Relaxed surfaces of RbCdBi (P4/nmm)

Miller indices refer to the conventional cell with roughly a = 5.0 Å, c = 8.7 Å. A slab's termination, or an adsorbate's site, needn't be the most stable one. Unless it was free, the lattice is the bulk crystal's, which may come from another functional.

A (001) slab (4 Bi, 4 Cd and 4 Rb atoms), relaxed in r2SCAN+rVV10:
12
Lattice="4.9612 0 0 0 4.9612 0 0 0 30.3663" pbc="T T F"
Rb 1.24 1.24 7.958
Bi 3.721 3.721 9.106
Cd 3.721 1.24 10.876
Cd 1.24 3.721 10.876
Bi 1.24 1.24 12.639
Rb 3.721 3.721 13.802
Rb 1.24 1.24 16.564
Bi 3.721 3.721 17.728
Cd 3.721 1.24 19.49
Cd 1.24 3.721 19.49
Bi 1.24 1.24 21.26
Rb 3.721 3.721 22.409

A (100) slab (6 Bi, 6 Cd and 6 Rb atoms), relaxed in r2SCAN+rVV10:
18
Lattice="4.9612 0 0 0 8.6112 0 0 0 28.3029" pbc="T T F"
Rb 1.24 5.89 7.706
Bi 1.24 1.689 7.874
Cd 3.721 0.256 8.256
Cd 1.24 0.065 10.438
Bi 3.721 6.784 10.372
Rb 3.721 3.032 10.478
Rb 1.24 5.693 12.884
Cd 3.721 8.608 12.861
Bi 1.24 1.746 12.974
Bi 3.721 6.865 15.329
Cd 1.24 0.003 15.442
Rb 3.721 2.918 15.419
Rb 1.24 5.579 17.824
Bi 1.24 1.827 17.931
Cd 3.721 8.546 17.865
Cd 1.24 8.355 20.047
Bi 3.721 6.923 20.428
Rb 3.721 2.721 20.597

A (111) slab (10 Bi, 10 Cd and 10 Rb atoms), relaxed in r2SCAN+rVV10:
30
Lattice="7.0161 0 0 3.5081 9.2983 0 0 0 30.8138" pbc="T T F"
Bi 3.508 8.816 7.919
Rb 3.508 0.56 8.003
Rb 7.016 3.303 9.226
Cd 5.039 6.794 9.215
Cd 8.993 6.794 9.215
Bi 3.508 4.293 9.765
Bi 7.016 7.574 11.263
Rb 3.508 8.855 11.813
Cd 5.184 5.302 12.161
Cd 8.848 5.302 12.161
Rb 3.508 1.934 12.607
Bi 7.016 3.09 13.057
Bi 3.508 6.294 14.521
Rb 7.016 7.331 14.908
Cd 1.73 4.004 15.407
Cd 5.286 4.004 15.407
Rb 7.016 0.677 15.906
Bi 3.508 1.714 16.293
Bi 7.016 4.919 17.756
Rb 3.508 6.074 18.207
Cd 1.832 2.707 18.653
Cd 5.184 2.707 18.653
Rb 7.016 8.452 19.001
Bi 7.016 0.434 19.551
Bi 3.508 3.715 21.049
Cd 1.977 1.215 21.599
Cd 5.039 1.215 21.599
Rb 7.016 4.705 21.588
Rb 3.508 7.449 22.811
Bi 7.016 8.491 22.895

A (112) slab (10 Bi, 10 Cd and 10 Rb atoms), relaxed in r2SCAN+rVV10:
30
Lattice="7.0161 0 0 0 11.1076 0 0 0 27.7573" pbc="T T F"
Rb 0 1.362 7.86
Bi 3.508 6.801 8.1
Bi 3.508 1.948 8.621
Rb 0 7.682 8.65
Cd 1.99 4.499 8.819
Cd 5.026 4.499 8.819
Rb 3.508 9.86 10.499
Bi 0 4.597 11.005
Cd 1.846 2.152 11.194
Cd 5.17 2.152 11.194
Bi 0 10.884 11.316
Rb 3.508 5.666 11.867
Rb 0 7.796 13.299
Bi 3.508 2.441 13.723
Cd 1.706 0.028 13.879
Cd 5.31 0.028 13.879
Bi 3.508 8.722 14.034
Rb 0 3.368 14.459
Rb 3.508 5.498 15.891
Bi 0 0.28 16.441
Cd 1.846 9.011 16.563
Cd 5.17 9.011 16.563
Bi 0 6.567 16.752
Rb 3.508 1.304 17.259
Cd 1.99 6.665 18.939
Cd 5.026 6.665 18.939
Rb 0 3.482 19.107
Bi 3.508 9.216 19.136
Bi 3.508 4.363 19.657
Rb 0 9.802 19.897

A (211) slab (10 Bi, 10 Cd and 10 Rb atoms), relaxed in r2SCAN+rVV10:
30
Lattice="9.9381 0 0 -4.9848 9.9262 0 0 0 26.8371" pbc="T T F"
Bi 4.628 8.168 7.956
Rb -1.738 6.364 8.657
Cd 2.206 7.027 8.877
Rb 1.839 0.949 8.975
Cd 3.231 9.795 9.81
Bi 2.107 4.417 10.129
Bi 0.335 9.078 10.144
Rb 5.654 2.743 10.87
Cd -0.383 3.444 11.131
Rb 4.522 6.956 11.614
Cd 0.67 6.518 11.821
Bi -0.373 0.777 12.342
Bi -2.145 5.424 12.35
Cd 1.801 9.537 12.795
Rb -2.018 9.057 13.004
Rb 2.018 3.341 13.833
Cd 8.137 2.861 14.043
Bi 5.357 1.694 14.495
Bi 2.145 6.974 14.487
Cd -0.67 5.88 15.016
Rb 5.416 5.442 15.223
Cd 0.383 8.954 15.706
Rb 4.284 9.655 15.967
Bi -0.335 3.32 16.693
Bi -2.107 7.981 16.708
Cd 6.707 2.603 17.027
Rb 3.146 1.522 17.862
Cd -2.206 5.371 17.96
Rb 1.738 6.034 18.18
Bi 5.31 4.23 18.881

A (301) slab (14 Bi, 14 Cd and 14 Rb atoms), relaxed in r2SCAN+rVV10:
42
Lattice="4.9612 0 0 0 26.3056 0 0 0 27.5605" pbc="T T F"
Rb 3.721 6.004 7.785
Bi 1.24 24.108 8.636
Bi 3.721 9.702 8.977
Cd 1.24 8.245 9.091
Rb 3.721 13.576 9.407
Cd 3.721 25.182 9.624
Rb 1.24 1.695 9.769
Bi 3.721 17.724 10.29
Rb 3.721 21.644 10.422
Cd 1.24 16.276 10.462
Bi 1.24 5.664 10.551
Cd 3.721 7.488 11.163
Cd 1.24 24.782 11.59
Rb 1.24 10.288 11.878
Bi 3.721 0.328 12.219
Bi 1.24 13.915 12.235
Cd 3.721 15.753 12.606
Rb 3.721 4.012 12.734
Rb 1.24 18.706 13.046
Cd 1.24 6.829 13.601
Bi 1.24 22.518 13.561
Bi 3.721 8.501 13.999
Cd 3.721 24.191 13.959
Rb 3.721 12.314 14.514
Rb 1.24 0.702 14.826
Cd 1.24 15.267 14.955
Bi 1.24 4.386 15.341
Bi 3.721 17.105 15.326
Rb 3.721 20.732 15.682
Cd 3.721 6.238 15.971
Cd 1.24 23.531 16.397
Bi 3.721 25.356 17.009
Rb 1.24 9.375 17.138
Cd 3.721 14.744 17.099
Bi 1.24 13.295 17.271
Rb 3.721 3.019 17.791
Cd 1.24 5.837 17.937
Rb 1.24 17.444 18.154
Cd 3.721 22.775 18.47
Bi 1.24 21.318 18.584
Bi 3.721 6.912 18.925
Rb 1.24 25.016 19.775

A (301) slab (14 Bi, 14 Cd and 14 Rb atoms), relaxed in r2SCAN+rVV10:
42
Lattice="4.9612 0 0 0 26.3056 0 0 0 27.1213" pbc="T T F"
Bi 1.24 7.198 7.683
Rb 3.721 23.687 8.284
Cd 3.721 8.312 8.616
Rb 1.24 11.171 8.635
Bi 3.721 1.039 9.482
Bi 1.24 15.103 9.473
Rb 3.721 4.854 9.611
Cd 1.24 25.892 9.646
Cd 3.721 16.404 10.144
Rb 1.24 19.281 10.24
Cd 1.24 7.915 10.616
Bi 1.24 23.301 11.064
Bi 3.721 9.741 11.226
Cd 3.721 25.169 11.672
Rb 3.721 13.306 11.83
Rb 1.24 1.825 12.318
Cd 1.24 16.149 12.34
Bi 1.24 5.685 12.663
Bi 3.721 17.995 12.651
Cd 3.721 7.365 13.061
Rb 3.721 21.734 13.285
Rb 1.24 10.221 13.836
Cd 1.24 24.59 14.06
Bi 1.24 13.961 14.47
Bi 3.721 26.271 14.458
Rb 3.721 3.825 14.803
Cd 3.721 15.806 14.781
Rb 1.24 18.649 15.291
Cd 1.24 6.786 15.45
Bi 1.24 22.214 15.895
Bi 3.721 8.655 16.058
Cd 3.721 24.04 16.506
Rb 3.721 12.674 16.881
Cd 1.24 15.551 16.978
Rb 1.24 0.795 17.51
Cd 3.721 6.064 17.476
Bi 1.24 4.61 17.639
Bi 3.721 16.852 17.648
Rb 3.721 20.784 18.487
Cd 1.24 23.644 18.505
Rb 1.24 8.269 18.838
Bi 3.721 24.757 19.438

A (103) slab (10 Bi, 10 Cd and 10 Rb atoms), relaxed in r2SCAN+rVV10:
30
Lattice="4.9612 0 0 0 17.195 0 0 0 30.1323" pbc="T T F"
Bi 1.24 2.515 8.145
Rb 3.721 16.74 8.097
Cd 3.721 2.78 9.588
Bi 1.24 15.203 10.519
Rb 3.721 12.487 10.664
Cd 1.24 1.012 10.765
Rb 1.24 4.595 11.694
Cd 3.721 16.147 12.017
Bi 3.721 1.969 12.441
Bi 1.24 10.966 12.938
Rb 3.721 8.328 13.148
Cd 1.24 13.979 13.271
Cd 3.721 11.881 14.458
Rb 1.24 0.378 14.572
Bi 3.721 14.889 14.82
Bi 1.24 6.655 15.313
Rb 3.721 3.971 15.56
Cd 1.24 9.663 15.674
Cd 3.721 7.565 16.861
Rb 1.24 13.215 16.984
Bi 3.721 10.578 17.195
Bi 1.24 2.38 17.691
Cd 1.24 5.396 18.115
Rb 3.721 16.949 18.438
Cd 3.721 3.336 19.368
Rb 1.24 9.056 19.468
Bi 3.721 6.341 19.613
Cd 1.24 1.569 20.544
Bi 3.721 1.834 21.988
Rb 1.24 4.804 22.036

A (103) slab (16 Bi, 16 Cd and 16 Rb atoms), relaxed in r2SCAN+rVV10:
48
Lattice="4.9612 0 0 0 17.195 0 0 0 37.5859" pbc="T T F"
Rb 3.721 16.884 8.096
Bi 1.24 2.651 8.265
Cd 3.721 2.877 9.715
Bi 1.24 15.271 10.456
Rb 3.721 12.545 10.633
Cd 1.24 1.06 10.835
Rb 1.24 4.641 11.826
Cd 3.721 16.188 11.989
Bi 3.721 1.993 12.541
Bi 1.24 10.986 12.881
Rb 3.721 8.344 13.122
Cd 1.24 14.006 13.194
Cd 3.721 11.885 14.414
Rb 1.24 0.387 14.657
Bi 3.721 14.887 14.734
Bi 1.24 6.668 15.286
Cd 1.24 9.706 15.631
Rb 3.721 3.945 15.73
Cd 3.721 7.558 16.827
Rb 1.24 13.308 16.978
Bi 3.721 10.579 17.163
Bi 1.24 2.373 17.99
Cd 1.24 5.424 18.102
Rb 3.721 16.839 18.178
Rb 1.24 9.018 19.408
Cd 3.721 3.237 19.484
Bi 3.721 6.288 19.596
Bi 1.24 15.277 20.423
Rb 3.721 12.548 20.608
Cd 1.24 1.103 20.759
Rb 1.24 4.716 21.856
Cd 3.721 16.15 21.955
Bi 3.721 1.994 22.3
Rb 3.721 8.274 22.929
Bi 1.24 10.969 22.852
Cd 1.24 13.971 23.172
Cd 3.721 11.85 24.392
Rb 1.24 0.317 24.464
Bi 3.721 14.871 24.705
Bi 1.24 6.669 25.045
Cd 1.24 9.669 25.596
Rb 3.721 4.02 25.759
Cd 3.721 7.602 26.751
Rb 1.24 13.312 26.953
Bi 3.721 10.585 27.129
Cd 1.24 5.784 27.871
Bi 3.721 6.011 29.321
Rb 1.24 8.972 29.489

A (320) slab (16 Bi, 16 Cd and 16 Rb atoms), relaxed in r2SCAN+rVV10:
48
Lattice="8.6112 0 0 0 17.8877 0 0 0 28.9718" pbc="T T F"
Cd 8.513 0.842 8.61
Rb 5.62 16.621 9.182
Bi 1.744 16.754 9.206
Rb 2.861 2.443 9.866
Cd 0.002 7.759 9.899
Bi 6.7 2.274 10.11
Rb 5.675 5.765 10.537
Bi 1.781 5.818 10.759
Cd 0.26 14.977 10.934
Rb 2.904 9.419 11.229
Bi 6.821 9.207 11.436
Cd 0.005 0.304 11.592
Rb 5.878 12.656 11.822
Cd 8.564 3.761 12.031
Bi 1.78 12.815 12.055
Bi 6.814 16.044 12.755
Rb 3.035 16.28 12.828
Cd 0.001 7.172 12.93
Cd 0.061 10.705 13.347
Rb 5.606 1.634 13.529
Bi 1.768 1.811 13.501
Bi 6.808 5.035 14.135
Rb 2.974 5.229 14.163
Cd 0.049 14.059 14.153
Rb 5.638 8.531 14.809
Bi 1.803 8.725 14.837
Cd 8.562 17.589 14.819
Rb 3.005 12.125 15.443
Bi 6.843 11.949 15.471
Cd 8.55 3.054 15.624
Cd 8.61 6.588 16.042
Rb 5.576 15.367 16.144
Bi 1.797 15.604 16.217
Bi 6.831 0.944 16.917
Cd 0.047 9.998 16.941
Rb 2.733 1.104 17.15
Cd 8.606 13.456 17.379
Bi 1.79 4.553 17.536
Rb 5.707 4.341 17.743
Cd 8.351 16.67 18.038
Bi 6.83 7.941 18.213
Rb 2.936 7.995 18.434
Bi 1.911 11.486 18.862
Cd 8.609 6.001 19.073
Rb 5.75 11.317 19.106
Bi 6.867 14.894 19.766
Rb 2.991 15.027 19.789
Cd 0.099 12.918 20.362

A (215) slab (16 Bi, 16 Cd and 16 Rb atoms), relaxed in r2SCAN+rVV10:
48
Lattice="11.0935 0 0 0 14.0434 0 0 0 26.6473" pbc="T T F"
Rb 9.481 0.193 8.046
Bi 6.029 12.958 8.175
Cd 5.012 10.235 8.663
Bi 7.12 8.261 8.814
Rb 3.957 6.705 8.946
Rb 5.05 2.214 9.188
Cd 7.924 10.967 9.226
Bi 1.731 0.633 9.563
Cd 0.782 11.972 9.985
Rb 10.411 8.386 10.258
Bi 2.657 9.844 10.299
Cd 3.934 12.745 10.359
Rb 0.491 3.895 10.584
Bi 8.338 2.323 10.901
Cd 7.101 13.62 10.965
Cd 10.606 0.486 11.725
Bi 9.445 11.721 11.66
Rb 7.211 5.729 11.884
Bi 3.869 4.092 12.126
Rb 6.014 10.034 12.167
Cd 2.758 1.283 12.36
Cd 6.125 2.177 12.985
Rb 2.731 7.461 13.207
Bi 4.976 13.418 13.169
Rb 1.706 11.796 13.44
Bi 10.555 5.839 13.478
Cd 9.406 3.037 13.662
Cd 1.679 3.93 14.288
Bi 0.568 1.121 14.522
Rb 9.517 9.223 14.48
Rb 8.32 13.528 14.764
Cd 4.925 4.727 14.923
Bi 6.086 7.536 14.987
Bi 7.193 2.89 15.746
Cd 8.43 5.636 15.682
Rb 3.946 1.318 16.063
Cd 0.503 6.512 16.289
Bi 1.781 9.413 16.348
Rb 5.12 10.871 16.389
Cd 3.655 7.285 16.662
Bi 2.706 4.58 17.085
Cd 7.607 8.29 17.421
Rb 10.481 3 17.459
Rb 0.48 12.551 17.701
Bi 8.411 10.996 17.834
Cd 10.519 9.021 17.984
Bi 9.502 6.298 18.472
Rb 6.05 5.02 18.602

A (101) slab (8 Bi, 8 Cd and 8 Rb atoms), relaxed in r2SCAN+rVV10:
24
Lattice="4.9612 0 0 0 9.9381 0 0 0 32.3215" pbc="T T F"
Rb 1.24 1.878 7.902
Cd 1.24 8.005 8.978
Bi 3.721 9.536 9.356
Bi 1.24 5.217 9.811
Cd 3.721 6.714 10.749
Rb 3.721 3.007 11.471
Rb 1.24 9.389 12.302
Cd 1.24 5.58 12.859
Bi 3.721 7.096 13.796
Bi 1.24 2.846 14.196
Cd 3.721 4.361 15.088
Rb 3.721 0.605 15.803
Rb 1.24 6.888 16.518
Cd 1.24 3.132 17.234
Bi 3.721 4.647 18.126
Bi 1.24 0.397 18.526
Cd 3.721 1.913 19.462
Rb 3.721 8.042 20.02
Rb 1.24 4.486 20.85
Cd 1.24 0.779 21.573
Bi 3.721 2.276 22.511
Bi 1.24 7.895 22.965
Cd 3.721 9.426 23.344
Rb 3.721 5.615 24.419
